Relaxed structures from a DFT study of these cases:
- the N-N pair (interstitial N) in CuAl2 (I4/mcm); θ phase structure, 96-site supercell
- interstitial N in CuAl2 (I4/mcm); θ phase structure, 96-site supercell

They can include metastable forms, forms that only their symmetry keeps from distorting, and reference structures, such as a clean host or a free molecule. Many lattices were held, and may come from another functional. Learned potentials proposed many of the starting structures, and made any amorphous part.

A supercell with interstitial N and interstitial N (64 Al, 32 Cu and 2 N atoms), relaxed in r2SCAN:
98
Lattice="0 -11.9845 0 11.9845 0 0 -5.9923 -5.9923 9.5887" pbc="T T T"
Al 3.948 -11.033 0.019
Al 9.937 -11.036 0
Al 0.946 -9.934 0.038
Al 6.953 -9.949 0
Al 5.031 -8.027 0
Al 2.048 -6.941 0
Al 3.945 -5.044 0
Al 0.961 -3.957 0
Al 5.047 -2.05 0.038
Al 11.024 -2.035 0
Al 2.045 -0.951 0.019
Al 8.04 -0.948 0
Cu -0.003 -11.982 1.2
Cu 5.995 -11.987 1.2
Cu 2.993 -8.986 1.2
Cu 8.976 -8.978 1.204
Cu -0.01 -5.98 1.204
Cu 6.003 -6.004 1.204
Cu 2.999 -2.999 1.2
Cu 9 -3.007 1.204
Al 3.953 -12.942 2.386
Al 9.945 -12.921 2.39
Al 2.039 -11.028 2.386
Al 8.031 -11.048 2.39
Al -0.951 -9.953 2.396
Al 4.999 -9.982 2.404
Al 6.868 -8.113 2.357
Al 0.965 -8.037 2.396
Al 10.062 -7.066 2.385
Al 3.933 -6.949 2.39
Al 2.06 -5.035 2.39
Al 7.915 -4.919 2.385
Al -0.875 -3.871 2.357
Al 5.027 -3.947 2.396
Al 0.994 -2.002 2.404
Al 6.944 -2.031 2.396
N 8.988 -5.992 3.447
Cu 0.01 -11.994 3.593
Cu 5.983 -11.975 3.593
Cu 8.993 -9.056 3.605
Cu 3.006 -8.998 3.593
Cu 0.067 -5.997 3.605
Cu 5.925 -5.987 3.605
Cu 2.987 -2.987 3.593
Cu 8.983 -2.929 3.605
Al -0.951 -14.03 4.794
Al 4.963 -13.951 4.794
Al 2.043 -12.938 4.794
Al 8.012 -12.897 4.794
Al -2.019 -11.072 4.794
Al 3.949 -11.031 4.794
Al 1.03 -10.018 4.794
Al 6.944 -9.939 4.794
Al -0.817 -8.171 4.794
Al 5.042 -8.037 4.794
Al 2.084 -6.969 4.794
Al 8.027 -6.953 4.794
Al -2.035 -5.031 4.794
Al 3.909 -5.015 4.794
Al 0.95 -3.947 4.794
Al 6.809 -3.813 4.794
Cu 2.987 -14.971 5.996
Cu -3.001 -14.913 5.983
Cu 0.01 -11.994 5.996
Cu 5.983 -11.975 5.996
Cu -2.991 -9.056 5.983
Cu 3.006 -8.998 5.996
Cu 0.067 -5.997 5.983
Cu 5.925 -5.987 5.983
N -2.996 -5.992 6.142
Al -0.875 -15.856 7.231
Al 5.027 -15.932 7.193
Al 0.994 -13.987 7.184
Al 6.944 -14.016 7.193
Al -2.039 -12.921 7.199
Al 3.953 -12.942 7.202
Al -3.953 -11.048 7.199
Al 2.039 -11.028 7.202
Al -0.951 -9.953 7.193
Al 4.999 -9.982 7.184
Al 6.868 -8.113 7.231
Al 0.965 -8.037 7.193
Al -1.923 -7.066 7.204
Al 3.933 -6.949 7.199
Al 2.06 -5.035 7.199
Al -4.07 -4.919 7.204
Cu -2.984 -14.991 8.385
Cu 2.999 -14.983 8.389
Cu -0.003 -11.982 8.389
Cu 5.995 -11.987 8.389
Cu -3.008 -8.978 8.385
Cu 2.993 -8.986 8.389
Cu -0.01 -5.98 8.385
Cu 6.003 -6.004 8.385
Al 5.047 -14.035 9.551
Al 2.045 -12.936 9.57
Al 3.948 -11.033 9.57
Al 0.946 -9.934 9.551

A supercell with interstitial N and interstitial N (64 Al, 32 Cu and 2 N atoms), relaxed in r2SCAN:
98
Lattice="0 -11.9845 0 11.9845 0 0 -5.9923 -5.9923 9.5887" pbc="T T T"
Al 3.954 -11.028 0.006
Al 0.946 -9.934 0.031
Al 5.041 -8.026 0.003
Al 11.031 -8.035 0.022
Al 8.029 -6.954 0.024
Al 3.934 -5.053 0.017
Al 9.95 -5.033 0.024
Al 6.96 -3.964 0.01
Al 5.071 -2.075 0.03
Al 11.022 -2.045 0.003
Al 2.04 -0.958 0.006
Al 8.049 -0.938 0.017
Cu 0 -11.984 1.199
Cu 5.993 -11.981 1.184
Cu 2.996 -8.989 1.199
Cu 8.988 -8.991 1.213
Cu 0.003 -5.992 1.213
Cu 5.99 -5.994 1.199
Cu 2.993 -2.997 1.184
Cu 8.991 -2.994 1.199
Al 3.95 -12.938 2.375
Al 9.94 -12.947 2.394
Al 2.05 -11.039 2.367
Al 8.035 -11.029 2.399
Al -0.958 -9.945 2.391
Al 5.024 -9.943 2.401
Al 6.931 -8.05 2.381
Al 0.957 -8.03 2.391
Al 3.959 -6.944 2.394
Al 9.91 -6.914 2.367
Al 2.041 -5.039 2.399
Al 8.02 -5.024 2.387
Al 5.031 -3.956 2.373
Al -0.938 -3.935 2.381
Al 0.954 -2.028 2.401
Al 6.952 -2.035 2.373
Cu -0.008 -11.963 3.602
Cu 5.975 -11.978 3.574
Cu 2.975 -8.981 3.602
Cu 9.009 -8.965 3.614
Cu -0.024 -6.013 3.614
Cu 6.02 -5.981 3.598
Cu 2.989 -2.978 3.574
Cu 8.978 -3.024 3.598
Al -2.128 -11.13 4.739
Al -0.942 -8.046 4.743
Al 2.142 -6.86 4.739
Al 6.848 -3.852 4.722
Al -0.957 -14.049 4.774
Al 4.987 -13.975 4.773
Al 7.961 -12.961 4.762
Al 2.051 -12.943 4.787
Al 3.955 -11.039 4.787
Al 6.922 -9.969 4.782
Al 5.061 -8.031 4.774
Al 7.916 -7.051 4.847
Al 3.972 -4.965 4.762
Al -1.937 -4.92 4.847
Al 0.981 -3.925 4.782
Al 1.115 -10.103 4.85
Cu 3.009 -14.968 5.993
Cu -3.003 -14.873 5.991
Cu 0.007 -12.092 5.995
Cu 5.979 -11.998 5.993
Cu -3.082 -9.074 5.993
N 0.048 -9.037 5.999
Cu 3.104 -8.995 5.995
Cu 5.885 -5.986 5.991
N -3.044 -5.944 5.987
Cu 0.086 -5.906 5.993
Al -1.059 -10.061 7.139
Al 1.072 -7.93 7.139
Al -4.111 -4.877 7.136
Al 5.034 -15.926 7.199
Al -0.868 -15.835 7.247
Al 1.027 -14.005 7.224
Al 6.938 -14.022 7.199
Al 4.001 -12.99 7.213
Al -2.039 -12.916 7.212
Al -3.977 -11.055 7.204
Al 5.016 -10.016 7.224
Al 6.846 -8.12 7.247
Al -2.054 -6.934 7.242
Al 3.928 -6.95 7.212
Al 2.067 -5.012 7.204
Al 2.141 -11.129 7.264
Cu -2.988 -15.002 8.384
Cu 3.014 -14.988 8.411
Cu 0.011 -11.956 8.387
Cu 5.999 -12.002 8.411
Cu -2.972 -8.968 8.372
Cu 2.968 -8.999 8.387
Cu -0.021 -6.016 8.372
Cu 6.014 -6 8.384
Al 3.965 -17.022 9.584
Al 0.953 -15.936 9.587
Al -3.95 -12.953 9.584
Al -5.037 -9.942 9.587

A supercell with interstitial N and interstitial N (64 Al, 32 Cu and 2 N atoms), relaxed in r2SCAN:
98
Lattice="0 -11.9845 0 11.9845 0 0 -5.9923 -5.9923 9.5887" pbc="T T T"
Al 3.954 -11.031 0.004
Al 0.947 -9.936 0
Al 6.96 -9.937 0.009
Al 5.037 -8.038 0.014
Al 11.035 -8.038 0.003
Al 8.026 -6.951 0.014
Al 9.947 -5.03 0.014
Al 0.948 -3.964 0.009
Al 11.034 -2.041 0.014
Al 2.042 -0.957 0.004
Cu 0.005 -11.967 1.202
Cu 6.005 -11.987 1.179
Cu 2.978 -8.993 1.202
Cu 9.016 -8.985 1.216
Cu -0.003 -6.019 1.216
Cu 5.984 -5.987 1.199
Cu 2.999 -3.009 1.179
Cu 8.984 -2.988 1.199
Al 2.133 -11.121 2.33
Al 4.008 -12.996 2.365
Al 9.931 -12.948 2.405
Al 8.026 -11.03 2.41
Al -1.058 -10.055 2.435
Al 5.057 -9.96 2.378
Al 6.911 -8.037 2.36
Al 1.067 -7.93 2.435
Al 3.96 -6.935 2.405
Al 9.857 -6.86 2.357
Al 2.042 -5.03 2.41
Al 7.987 -4.991 2.391
Al -0.952 -3.915 2.36
Al 5.042 -3.941 2.375
Al 0.972 -2.061 2.378
Al 6.937 -2.046 2.375
Cu -0.004 -12.086 3.59
Cu 5.981 -11.982 3.583
N 0.043 -9.031 3.578
Cu 3.097 -8.984 3.59
Cu 8.905 -8.962 3.605
Cu 6.013 -5.976 3.606
Cu -0.026 -5.909 3.605
Cu 2.994 -2.985 3.583
Cu 8.972 -3.016 3.606
Al 1.1 -10.088 4.734
Al -0.994 -7.994 4.737
Al -0.959 -14.045 4.818
Al 4.991 -13.98 4.796
Al 7.953 -12.973 4.78
Al 2.052 -12.938 4.774
Al -2.127 -11.154 4.83
Al 3.95 -11.04 4.774
Al 6.924 -9.969 4.814
Al 5.056 -8.029 4.818
Al 7.921 -7.044 4.837
Al 2.166 -6.862 4.83
Al 3.984 -4.956 4.78
Al -1.945 -4.925 4.837
Al 0.981 -3.928 4.814
Al 6.851 -3.855 4.758
Cu 3.003 -14.958 6.001
Cu -2.998 -14.894 6
Cu 0.001 -11.956 5.983
Cu 5.97 -11.991 6.001
Cu -2.976 -9.09 5.981
Cu 2.967 -8.99 5.983
N -3.004 -5.984 5.991
Cu 0.101 -6.013 5.981
Cu 5.906 -5.99 6
Al -4.066 -4.923 7.14
Al 5.03 -15.937 7.204
Al -0.857 -15.842 7.232
Al 1.009 -13.968 7.192
Al 6.948 -14.018 7.204
Al -2.027 -12.919 7.22
Al 3.942 -12.93 7.209
Al -3.969 -11.057 7.208
Al 2.057 -11.046 7.219
Al 4.979 -9.997 7.192
Al -0.948 -9.948 7.201
Al 6.854 -8.132 7.232
Al 0.96 -8.04 7.201
Al -1.959 -7.03 7.169
Al 3.931 -6.961 7.22
Al 2.069 -5.019 7.208
Cu -2.981 -15.004 8.384
Cu 3.007 -14.975 8.405
Cu 0.003 -11.978 8.394
Cu 5.987 -11.995 8.405
Cu -3.008 -8.968 8.371
Cu 2.99 -8.992 8.394
Cu -0.021 -5.981 8.371
Cu 6.016 -6.007 8.384
Al 3.942 -17.044 9.557
Al -3.929 -12.931 9.557
Al -2.04 -11.023 9.584
Al 0.969 -9.957 9.577
Al -0.935 -8.054 9.585
Al 2.035 -6.949 9.584
